Relaxed structures: β-Ga2O3/β-AlGaO3 on β-Al0.75Ga1.25O3(010)

Each layer is strained to the substrate's lattice, and an alloy is one ordered cell. In a superlattice, the layers' middles were held while the interfaces relaxed.

A superlattice of the two layers (Al14Ga42O84), relaxed in r2SCAN:
140
Lattice="5.738 0 0 -2.9034 11.7321 0 0 0 21.0333" pbc="T T T"
O 0.173 1.932 0.028
O 2.727 2.066 0.019
O 0.122 9.712 0.018
O 2.669 9.794 0.028
O 1.491 0.025 1.459
Al 1.371 1.882 1.477
O 1.57 3.81 1.467
O 4.081 3.948 1.467
Ga -0.028 4.781 1.464
Ga 2.842 6.914 1.463
O -1.292 7.794 1.52
O 1.277 7.927 1.511
Al 1.473 9.857 1.482
O 1.352 11.716 1.456
Ga 4.312 1.064 2.938
O 0.195 1.926 2.945
O 2.718 2.057 2.945
Al 2.92 3.988 2.947
O 2.792 5.841 2.946
O 0.032 5.876 2.935
O 0.119 9.679 2.948
Ga -1.472 10.668 2.937
Al -0.083 7.74 2.956
O 2.641 9.822 2.95
O 1.486 0.018 4.418
Al 1.365 1.878 4.418
O 1.57 3.808 4.418
O 4.093 3.939 4.418
Ga -0.024 4.796 4.418
Ga 2.858 6.936 4.418
O -1.258 7.793 4.418
O 1.264 7.924 4.418
Al 1.47 9.855 4.418
O 1.349 11.714 4.418
Ga 4.31 1.07 5.89
O 0.194 1.927 5.89
O 2.716 2.058 5.89
Al 2.921 3.989 5.89
O 2.801 5.848 5.89
O 0.034 5.884 5.89
Al -0.087 7.744 5.89
O 0.119 9.674 5.89
O 2.641 9.805 5.89
Ga -1.475 10.662 5.89
O 1.484 0.009 7.372
Al 1.368 1.874 7.352
O 1.571 3.813 7.36
O 4.093 3.956 7.358
Ga -0.02 4.802 7.371
Ga 2.86 6.93 7.37
O -1.257 7.792 7.363
O 1.266 7.923 7.363
Al 1.468 9.854 7.361
O 1.34 11.707 7.362
Ga 4.294 1.048 8.844
O 0.16 1.927 8.788
O 2.728 2.061 8.797
Al 2.924 3.991 8.826
O 0.039 5.891 8.849
Al -0.081 7.748 8.831
O 0.119 9.676 8.841
O 2.63 9.814 8.841
Ga -1.48 10.647 8.844
O 2.803 5.85 8.851
Ga 1.329 1.871 10.325
O 1.574 3.846 10.289
O 4.12 3.928 10.28
Ga -0.019 4.812 10.328
Ga 2.847 6.937 10.328
O -1.279 7.799 10.28
O 1.275 7.932 10.288
Al 1.469 9.854 10.322
O -1.424 11.695 10.348
O 1.355 11.719 10.345
Ga 4.29 1.036 11.848
O 0.13 1.956 11.848
O 2.722 2.027 11.848
Ga 2.961 3.999 11.836
Ga -0.119 7.737 11.832
O 0.124 9.707 11.797
O 2.657 9.785 11.791
Ga -1.476 10.652 11.848
O 0.024 5.824 11.856
O 2.816 5.917 11.853
O 4.261 0.033 13.382
Ga 1.332 1.869 13.37
O 1.568 3.839 13.372
O 4.142 3.917 13.373
Ga -0.007 4.805 13.379
Ga 2.847 6.926 13.38
O -1.309 7.832 13.368
O 1.268 7.895 13.369
Ga 1.508 9.856 13.361
O -1.439 11.679 13.37
Ga 4.296 1.054 14.904
O 0.145 1.949 14.904
O 2.72 2.025 14.904
Ga 2.954 3.995 14.904
O 0.021 5.823 14.904
O 2.813 5.909 14.904
Ga -0.119 7.737 14.904
O 0.114 9.707 14.904
O 2.69 9.783 14.904
Ga -1.461 10.678 14.904
O 4.265 0.043 16.437
Ga 1.332 1.871 16.437
O 1.566 3.841 16.437
O 4.142 3.917 16.437
Ga -0.01 4.812 16.437
Ga 2.844 6.92 16.437
O -1.307 7.815 16.437
O 1.269 7.891 16.437
Ga 1.502 9.861 16.437
O -1.43 11.689 16.437
Ga 4.299 1.06 17.961
O 0.143 1.966 17.973
O 2.72 2.029 17.972
Ga 2.96 3.99 17.98
O 0.013 5.813 17.971
O 2.809 5.899 17.959
Ga -0.12 7.735 17.971
O 0.117 9.705 17.969
O 2.69 9.783 17.968
Ga -1.459 10.671 17.962
O 4.268 0.051 19.488
Ga 1.333 1.871 19.509
O 1.576 3.841 19.544
Ga -0.024 4.786 19.493
Ga 2.839 6.902 19.493
O -1.322 7.822 19.493
O 1.271 7.893 19.493
Ga 1.509 9.865 19.505
O -1.428 11.69 19.485
O 4.108 3.919 19.55
Ga 4.299 1.071 21.013
Al 2.921 3.988 21.019
O 0.028 5.829 20.993
O 2.807 5.853 20.996
Ga -0.122 7.737 21.016
Ga -1.47 10.678 21.013
